Relaxed surfaces of TaGaIr6 (Fm-3m)

Miller indices refer to the conventional cell with roughly a = 7.7 Å. A slab's termination, or an adsorbate's site, needn't be the most stable one. Unless it was free, the lattice is the bulk crystal's, which may come from another functional.

A (111) slab (3 Ga, 18 Ir and 3 Ta atoms), relaxed in r2SCAN with the first 8 atoms held:
24
Lattice="5.478 0 0 -2.739 4.7441 0 0 0 26.0819" pbc="T T F"
Ir 1.369 0.791 11.923
Ir 4.108 0.791 11.923
Ta 0 3.163 11.923
Ir 2.739 3.163 11.923
Ga 0 0 14.159
Ir 2.739 0 14.159
Ir -1.369 2.372 14.159
Ir 1.369 2.372 14.159
Ta 0 0 7.514
Ir 2.739 0.032 7.533
Ir 1.397 2.356 7.533
Ir 4.081 2.356 7.533
Ir 0 1.561 9.678
Ir -1.387 3.964 9.678
Ir 1.387 3.964 9.678
Ga 2.739 1.581 9.754
Ir 0 1.592 16.386
Ta 2.739 1.581 16.406
Ir -1.36 3.948 16.386
Ir 1.36 3.948 16.386
Ir 1.377 0.795 18.545
Ir 4.101 0.795 18.545
Ir 2.739 3.154 18.545
Ga 0 3.163 18.656

A (110) slab (4 Ga, 24 Ir and 4 Ta atoms), relaxed in r2SCAN:
32
Lattice="5.478 0 0 0 7.747 0 0 0 25.8559" pbc="T T F"
Ir 1.312 1.943 7.676
Ir 4.166 1.943 7.676
Ga 0 3.961 8.832
Ta 0 0.041 8.909
Ir 2.739 0.018 8.918
Ir 2.739 3.832 8.917
Ir 1.369 5.792 10.074
Ir 4.109 5.792 10.074
Ir 1.364 1.914 10.256
Ir 4.114 1.914 10.256
Ir 0 3.865 11.572
Ta 2.739 3.9 11.563
Ir 0 7.735 11.556
Ga 2.739 7.705 11.605
Ir 1.364 5.811 12.898
Ir 4.114 5.811 12.898
Ir 1.375 1.937 12.957
Ir 4.103 1.937 12.957
Ta 0 0.027 14.293
Ga 0 3.831 14.251
Ir 2.739 3.862 14.3
Ir 2.739 7.739 14.284
Ir 1.375 5.788 15.6
Ir 4.103 5.788 15.6
Ir 1.37 1.918 15.782
Ir 4.108 1.918 15.782
Ir 0 3.891 16.937
Ta 2.739 3.915 16.947
Ir 0 7.705 16.939
Ga 2.739 0.088 17.023
Ir 1.427 5.817 18.18
Ir 4.051 5.817 18.18

A (331) slab (6 Ga, 36 Ir and 6 Ta atoms), relaxed in r2SCAN with the first 16 atoms held:
48
Lattice="5.478 0 0 2.739 11.939 0 0 0 24.6751" pbc="T T F"
Ir 2.739 5.027 11.005
Ga 5.478 5.027 11.005
Ir 4.108 10.996 11.005
Ir 6.847 10.996 11.005
Ir 2.739 1.257 11.893
Ta 5.478 1.257 11.893
Ir 4.108 7.226 11.893
Ir 6.847 7.226 11.893
Ir 1.369 3.456 12.782
Ir 4.108 3.456 12.782
Ga 2.739 9.425 12.782
Ir 5.478 9.425 12.782
Ta 2.739 5.655 13.671
Ir 5.478 5.655 13.671
Ir 4.108 11.625 13.671
Ir 6.847 11.625 13.671
Ir 1.416 2.234 7.636
Ir 4.063 2.235 7.634
Ga 2.74 8.176 7.56
Ir 5.479 8.201 7.561
Ta 2.739 4.353 8.43
Ir 5.478 4.383 8.432
Ir 4.085 10.305 8.405
Ir 6.872 10.304 8.406
Ga 2.739 0.463 9.103
Ir 5.478 0.604 9.239
Ir 4.108 6.56 9.154
Ir 6.848 6.56 9.154
Ta 5.478 8.799 10.094
Ir 1.378 2.84 10.157
Ir 4.099 2.839 10.157
Ir 2.739 8.776 10.158
Ga 2.739 1.915 14.445
Ir 4.103 7.873 14.502
Ir 6.853 7.873 14.502
Ir 5.478 1.921 14.591
Ir 1.354 4.13 15.546
Ir 4.123 4.13 15.547
Ta 5.478 10.06 15.454
Ir 2.739 10.118 15.645
Ir 2.739 6.3 16.235
Ir 1.384 0.372 16.27
Ir 4.093 0.372 16.27
Ga 5.478 6.179 16.348
Ir 2.739 2.461 17.029
Ir 4.17 8.394 17.039
Ir 6.784 8.394 17.039
Ta 5.478 2.479 17.096

A (211) slab (7 Ga, 42 Ir and 7 Ta atoms), relaxed in r2SCAN with the first 24 atoms held:
56
Lattice="5.478 0 0 0 13.4182 0 0 0 25.1788" pbc="T T F"
Ir 1.369 2.236 10.613
Ir 4.108 2.236 10.613
Ir 1.369 8.945 10.613
Ir 4.108 8.945 10.613
Ta 0 0 11.403
Ir 2.739 0 11.403
Ga 0 6.709 11.403
Ir 2.739 6.709 11.403
Ir 1.369 4.473 12.194
Ir 4.108 4.473 12.194
Ir 1.369 11.182 12.194
Ir 4.108 11.182 12.194
Ir 0 2.236 12.985
Ga 2.739 2.236 12.985
Ir 0 8.945 12.985
Ta 2.739 8.945 12.985
Ir 1.369 0 13.775
Ir 4.108 0 13.775
Ir 1.369 6.709 13.775
Ir 4.108 6.709 13.775
Ta 0 4.473 14.566
Ir 2.739 4.473 14.566
Ga 0 11.182 14.566
Ir 2.739 11.182 14.566
Ir 1.324 4.382 7.619
Ir 4.154 4.382 7.619
Ir 1.375 11.102 7.614
Ir 4.103 11.102 7.614
Ga 0 2.117 8.248
Ir 2.739 2.253 8.323
Ta 0 8.98 8.331
Ir 2.739 8.975 8.333
Ir 1.362 0.008 9.039
Ir 4.116 0.008 9.039
Ir 1.362 6.724 8.988
Ir 4.116 6.724 8.988
Ta 2.739 4.493 9.82
Ir 0 11.185 9.845
Ir 0 4.491 9.852
Ga 2.739 11.245 9.9
Ir 1.369 2.218 15.316
Ir 4.109 2.218 15.316
Ir 1.354 8.889 15.353
Ir 4.124 8.889 15.353
Ta 2.739 0.006 16.162
Ir 0 6.671 16.221
Ir 0 13.391 16.197
Ga 2.739 6.642 16.309
Ir 1.348 4.436 16.858
Ir 4.13 4.436 16.858
Ir 1.326 11.157 16.854
Ir 4.152 11.157 16.854
Ir 2.739 2.202 17.597
Ga 0 2.264 17.573
Ta 0 8.965 17.564
Ir 2.739 9.016 17.592
